Relaxed structures from a DFT study of SiHCl3 adsorbed on Si-terminated tetragonal MoSi2(112) precovered with 12.1 O per nm²

They can include metastable forms and reference structures, such as a clean host or a free molecule. Learned potentials proposed many of the starting structures, and made any amorphous part.

A slab (Cl3HMo24O15Si61), relaxed in rev-vdW-DF2 with the first 48 atoms held:
104
Lattice="12.8556 0 0 -3.222 9.6417 0 0 0 27.5" pbc="T T F"
Si 3.178 3.18 6
Si 9.606 3.18 6
Si -0.039 6.394 6
Si 6.389 6.394 6
Si 3.172 9.608 6
Si 9.6 9.608 6
Si 5.609 2.397 6.673
Si 12.036 2.397 6.673
Si 2.392 5.611 6.673
Si 8.82 5.611 6.673
Si -0.825 8.825 6.673
Si 5.603 8.825 6.673
Mo 1.581 1.583 7.321
Mo 8.009 1.583 7.321
Mo 4.793 4.797 7.321
Mo 11.22 4.797 7.321
Mo 1.576 8.011 7.321
Mo 8.004 8.011 7.321
Si 3.982 0.769 7.968
Si 10.41 0.769 7.968
Si 0.765 3.983 7.968
Si 7.193 3.983 7.968
Si 3.977 7.197 7.968
Si 10.404 7.197 7.968
Si 3.196 3.199 8.641
Si 9.624 3.199 8.641
Si -0.02 6.413 8.641
Si 6.407 6.413 8.641
Si 3.191 9.627 8.641
Si 9.619 9.627 8.641
Mo 5.597 2.385 9.289
Mo 12.024 2.385 9.289
Mo 2.38 5.599 9.289
Mo 8.808 5.599 9.289
Mo -0.836 8.813 9.289
Mo 5.591 8.813 9.289
Si 1.57 1.571 9.937
Si 7.997 1.571 9.937
Si 4.781 4.785 9.937
Si 11.209 4.785 9.937
Si 1.564 7.999 9.937
Si 7.992 7.999 9.937
Si 4 0.787 10.609
Si 10.428 0.787 10.609
Si 0.784 4.001 10.609
Si 7.212 4.001 10.609
Si 3.995 7.215 10.609
Si 10.423 7.215 10.609
Mo 3.199 3.194 11.187
Mo 9.613 3.187 11.215
Mo -0.023 6.423 11.195
Mo 6.391 6.414 11.189
Mo 3.189 9.621 11.246
Mo 9.615 9.621 11.221
Si 5.574 8.803 11.95
Si 5.585 2.431 11.997
Si 12.014 2.376 12.024
Si 2.421 5.561 11.985
Si 8.777 5.615 11.998
Si -0.821 8.805 12.12
Si 1.689 1.677 12.524
Si -1.538 4.866 12.494
Si 4.867 4.908 12.528
Si 8.094 8.045 12.529
Si 1.634 8.085 12.53
Si 8.087 1.636 12.557
Mo 0.823 3.986 13.107
Mo 7.194 4.019 13.111
Mo 10.407 7.182 13.134
Mo 10.412 0.722 13.207
Mo 4.052 0.806 13.203
Mo 3.942 7.247 13.212
Si 6.171 0.564 14.406
Si 5.749 8.723 14.464
Si 10.072 2.703 14.592
Si 2.207 5.812 14.555
Si -2.86 9.054 14.58
O 12.261 0.797 14.654
O 9.075 4.028 14.728
O 0.498 5.524 14.7
O 4.04 8.972 14.786
Si -0.033 2.453 14.934
O 3.952 2.642 14.852
O 5.652 7.056 14.861
Si 5.606 3.197 14.974
Si 2.41 3.354 15.041
Si 6.59 5.614 15.008
Si 9.471 5.732 15.013
Si -0.877 6.5 15.007
Si -0.217 9.109 14.958
O 6.333 1.769 15.549
O 11.37 2.997 15.58
O -1.677 9.55 15.627
O 8.012 6.114 15.749
O 2.788 4.814 15.767
O 0.073 7.693 15.752
O 1.276 2.537 15.986
O 5.756 4.518 15.998
O 10.828 5.792 16.026
H 8.752 8.491 16.464
Cl 6.159 9.037 17.585
Si 8.201 8.811 17.806
Cl 12.22 0.916 18.464
Cl 8.587 7.288 19.087

A slab (Cl3HMo24O15Si61), relaxed in rev-vdW-DF2 with the first 48 atoms held:
104
Lattice="12.8556 0 0 -3.222 9.6417 0 0 0 27.5" pbc="T T F"
Si 3.178 3.18 6
Si 9.606 3.18 6
Si -0.039 6.394 6
Si 6.389 6.394 6
Si 3.172 9.608 6
Si 9.6 9.608 6
Si 5.609 2.397 6.673
Si 12.036 2.397 6.673
Si 2.392 5.611 6.673
Si 8.82 5.611 6.673
Si -0.825 8.825 6.673
Si 5.603 8.825 6.673
Mo 1.581 1.583 7.321
Mo 8.009 1.583 7.321
Mo 4.793 4.797 7.321
Mo 11.22 4.797 7.321
Mo 1.576 8.011 7.321
Mo 8.004 8.011 7.321
Si 3.982 0.769 7.968
Si 10.41 0.769 7.968
Si 0.765 3.983 7.968
Si 7.193 3.983 7.968
Si 3.977 7.197 7.968
Si 10.404 7.197 7.968
Si 3.196 3.199 8.641
Si 9.624 3.199 8.641
Si -0.02 6.413 8.641
Si 6.407 6.413 8.641
Si 3.191 9.627 8.641
Si 9.619 9.627 8.641
Mo 5.597 2.385 9.289
Mo 12.024 2.385 9.289
Mo 2.38 5.599 9.289
Mo 8.808 5.599 9.289
Mo -0.836 8.813 9.289
Mo 5.591 8.813 9.289
Si 1.57 1.571 9.937
Si 7.997 1.571 9.937
Si 4.781 4.785 9.937
Si 11.209 4.785 9.937
Si 1.564 7.999 9.937
Si 7.992 7.999 9.937
Si 4 0.787 10.609
Si 10.428 0.787 10.609
Si 0.784 4.001 10.609
Si 7.212 4.001 10.609
Si 3.995 7.215 10.609
Si 10.423 7.215 10.609
Mo 3.197 3.197 11.185
Mo 9.61 3.18 11.219
Mo -0.021 6.423 11.197
Mo 6.391 6.413 11.188
Mo 9.612 9.622 11.217
Mo 3.191 9.621 11.256
Si 5.588 8.8 11.938
Si 5.567 2.443 11.991
Si 12.019 2.377 12.022
Si 2.422 5.564 11.981
Si 8.775 5.612 11.993
Si -0.818 8.809 12.14
Si 1.693 1.677 12.524
Si -1.537 4.861 12.493
Si 4.869 4.91 12.531
Si 8.099 8.041 12.529
Si 1.629 8.097 12.55
Si 8.097 1.62 12.578
Mo 0.826 3.988 13.108
Mo 7.2 4.016 13.114
Mo 10.405 7.17 13.117
Mo 10.432 0.718 13.208
Mo 4.055 0.82 13.207
Mo 3.944 7.253 13.212
Si 6.282 0.65 14.265
Si 5.759 8.72 14.436
Si 2.209 5.818 14.539
Si -2.779 9.061 14.544
Si 10.094 2.701 14.599
O 12.303 0.777 14.653
O 9.097 4.026 14.731
O 0.503 5.532 14.686
O 4.058 8.991 14.759
Si -0.015 2.44 14.939
O 3.958 2.654 14.862
O 5.66 7.066 14.882
Si 5.61 3.211 14.975
Si 2.415 3.368 15.04
Si 6.605 5.623 15.016
Si 9.486 5.737 15.015
Si -0.871 6.519 14.98
Si -0.09 9.219 15.159
O 6.37 1.793 15.504
O 11.391 2.977 15.594
O -1.649 9.54 15.646
O 8.029 6.123 15.748
O 0.089 7.684 15.746
O 2.786 4.832 15.769
O 1.299 2.533 15.99
O 5.764 4.528 16.003
O 10.851 5.795 16.011
H 2.65 7.957 16.66
Cl 4.032 0.421 17.509
Si 2.117 8.466 17.936
Cl 1.099 7.049 18.966
Cl 3.618 9.258 19.058

A slab (Cl3HMo24O15Si61), relaxed in rev-vdW-DF2 with the first 48 atoms held:
104
Lattice="12.8556 0 0 -3.222 9.6417 0 0 0 27.5" pbc="T T F"
Si 3.178 3.18 6
Si 9.606 3.18 6
Si -0.039 6.394 6
Si 6.389 6.394 6
Si 3.172 9.608 6
Si 9.6 9.608 6
Si 5.609 2.397 6.673
Si 12.036 2.397 6.673
Si 2.392 5.611 6.673
Si 8.82 5.611 6.673
Si -0.825 8.825 6.673
Si 5.603 8.825 6.673
Mo 1.581 1.583 7.321
Mo 8.009 1.583 7.321
Mo 4.793 4.797 7.321
Mo 11.22 4.797 7.321
Mo 1.576 8.011 7.321
Mo 8.004 8.011 7.321
Si 3.982 0.769 7.968
Si 10.41 0.769 7.968
Si 0.765 3.983 7.968
Si 7.193 3.983 7.968
Si 3.977 7.197 7.968
Si 10.404 7.197 7.968
Si 3.196 3.199 8.641
Si 9.624 3.199 8.641
Si -0.02 6.413 8.641
Si 6.407 6.413 8.641
Si 3.191 9.627 8.641
Si 9.619 9.627 8.641
Mo 5.597 2.385 9.289
Mo 12.024 2.385 9.289
Mo 2.38 5.599 9.289
Mo 8.808 5.599 9.289
Mo -0.836 8.813 9.289
Mo 5.591 8.813 9.289
Si 1.57 1.571 9.937
Si 7.997 1.571 9.937
Si 4.781 4.785 9.937
Si 11.209 4.785 9.937
Si 1.564 7.999 9.937
Si 7.992 7.999 9.937
Si 4 0.787 10.609
Si 10.428 0.787 10.609
Si 0.784 4.001 10.609
Si 7.212 4.001 10.609
Si 3.995 7.215 10.609
Si 10.423 7.215 10.609
Mo 3.198 3.195 11.187
Mo 9.611 3.182 11.216
Mo -0.021 6.422 11.195
Mo 6.39 6.414 11.189
Mo 9.612 9.622 11.219
Mo 3.19 9.622 11.255
Si 5.583 8.802 11.94
Si 5.574 2.436 11.997
Si 12.016 2.377 12.022
Si 2.421 5.562 11.982
Si 8.776 5.613 11.991
Si -0.817 8.805 12.138
Si 1.691 1.677 12.524
Si -1.538 4.862 12.493
Si 4.868 4.909 12.529
Si 8.097 8.042 12.528
Si 1.63 8.093 12.545
Si 8.092 1.628 12.57
Mo 0.823 3.988 13.108
Mo 7.199 4.019 13.112
Mo 10.405 7.171 13.118
Mo 10.425 0.721 13.209
Mo 4.051 0.814 13.213
Mo 3.944 7.25 13.212
Si 6.234 0.607 14.325
Si 5.754 8.718 14.436
Si 2.215 5.82 14.546
Si -2.797 9.061 14.535
Si 10.091 2.703 14.601
O 12.29 0.779 14.652
O 9.098 4.03 14.733
O 0.508 5.54 14.691
O 4.052 8.979 14.766
Si -0.019 2.441 14.937
O 3.96 2.647 14.857
O 5.659 7.064 14.884
Si 5.615 3.209 14.968
Si 2.415 3.36 15.03
Si 6.607 5.623 15.016
Si 9.486 5.74 15.016
Si -0.87 6.524 14.981
Si -0.114 9.214 15.146
O 6.363 1.786 15.514
O 11.389 2.978 15.597
O -1.671 9.532 15.645
O 2.791 4.818 15.762
O 8.03 6.124 15.751
O 0.082 7.693 15.764
O 1.298 2.527 15.984
O 5.767 4.523 16.001
O 10.853 5.802 16.015
Cl 3.951 0.53 17.516
Cl 2.899 7.612 17.639
H 0.101 7.485 18.504
Si 1.248 8.406 18.522
Cl 1.686 8.981 20.426

A slab (Cl3HMo24O15Si61), relaxed in rev-vdW-DF2 with the first 48 atoms held:
104
Lattice="12.8556 0 0 -3.222 9.6417 0 0 0 27.5" pbc="T T F"
Si 3.178 3.18 6
Si 9.606 3.18 6
Si -0.039 6.394 6
Si 6.389 6.394 6
Si 3.172 9.608 6
Si 9.6 9.608 6
Si 5.609 2.397 6.673
Si 12.036 2.397 6.673
Si 2.392 5.611 6.673
Si 8.82 5.611 6.673
Si -0.825 8.825 6.673
Si 5.603 8.825 6.673
Mo 1.581 1.583 7.321
Mo 8.009 1.583 7.321
Mo 4.793 4.797 7.321
Mo 11.22 4.797 7.321
Mo 1.576 8.011 7.321
Mo 8.004 8.011 7.321
Si 3.982 0.769 7.968
Si 10.41 0.769 7.968
Si 0.765 3.983 7.968
Si 7.193 3.983 7.968
Si 3.977 7.197 7.968
Si 10.404 7.197 7.968
Si 3.196 3.199 8.641
Si 9.624 3.199 8.641
Si -0.02 6.413 8.641
Si 6.407 6.413 8.641
Si 3.191 9.627 8.641
Si 9.619 9.627 8.641
Mo 5.597 2.385 9.289
Mo 12.024 2.385 9.289
Mo 2.38 5.599 9.289
Mo 8.808 5.599 9.289
Mo -0.836 8.813 9.289
Mo 5.591 8.813 9.289
Si 1.57 1.571 9.937
Si 7.997 1.571 9.937
Si 4.781 4.785 9.937
Si 11.209 4.785 9.937
Si 1.564 7.999 9.937
Si 7.992 7.999 9.937
Si 4 0.787 10.609
Si 10.428 0.787 10.609
Si 0.784 4.001 10.609
Si 7.212 4.001 10.609
Si 3.995 7.215 10.609
Si 10.423 7.215 10.609
Mo 3.199 3.193 11.188
Mo 9.612 3.186 11.207
Mo -0.022 6.423 11.194
Mo 6.391 6.415 11.191
Mo 3.19 9.621 11.247
Mo 9.614 9.623 11.224
Si 5.574 8.806 11.946
Si 5.587 2.43 11.999
Si 12.001 2.381 12.03
Si 2.422 5.558 11.983
Si 8.78 5.613 11.997
Si -0.818 8.802 12.117
Si 1.685 1.675 12.522
Si -1.537 4.865 12.494
Si 4.867 4.908 12.53
Si 8.094 8.046 12.528
Si 1.635 8.084 12.529
Si 8.091 1.642 12.56
Mo 0.822 3.984 13.107
Mo 7.195 4.022 13.111
Mo 10.41 7.179 13.13
Mo 10.412 0.727 13.215
Mo 4.049 0.805 13.203
Mo 3.941 7.245 13.215
Si 6.16 0.553 14.409
Si 5.742 8.714 14.44
Si -2.849 9.063 14.546
Si 2.21 5.809 14.553
O 12.254 0.788 14.667
Si 10.045 2.662 14.696
O 9.096 4.028 14.724
O 0.503 5.523 14.698
O 3.953 2.643 14.85
O 4.036 8.969 14.788
Si -0.028 2.449 14.928
O 5.656 7.06 14.885
Si 5.607 3.2 14.969
Si 2.411 3.352 15.041
Si 6.602 5.618 15.02
Si 9.482 5.732 15.018
Si -0.871 6.5 15.004
Si -0.218 9.11 14.96
O 6.325 1.766 15.542
O 11.392 2.987 15.611
O -1.685 9.54 15.621
O 0.078 7.693 15.749
O 2.789 4.812 15.768
O 8.027 6.121 15.751
O 1.28 2.529 15.984
O 5.768 4.513 16.001
O 10.844 5.782 16.023
Cl 8.904 1.872 17.318
H 11.675 1.048 17.677
Si 10.65 1.774 18.45
Cl 11.25 3.651 18.926
Cl 10.192 0.718 20.134
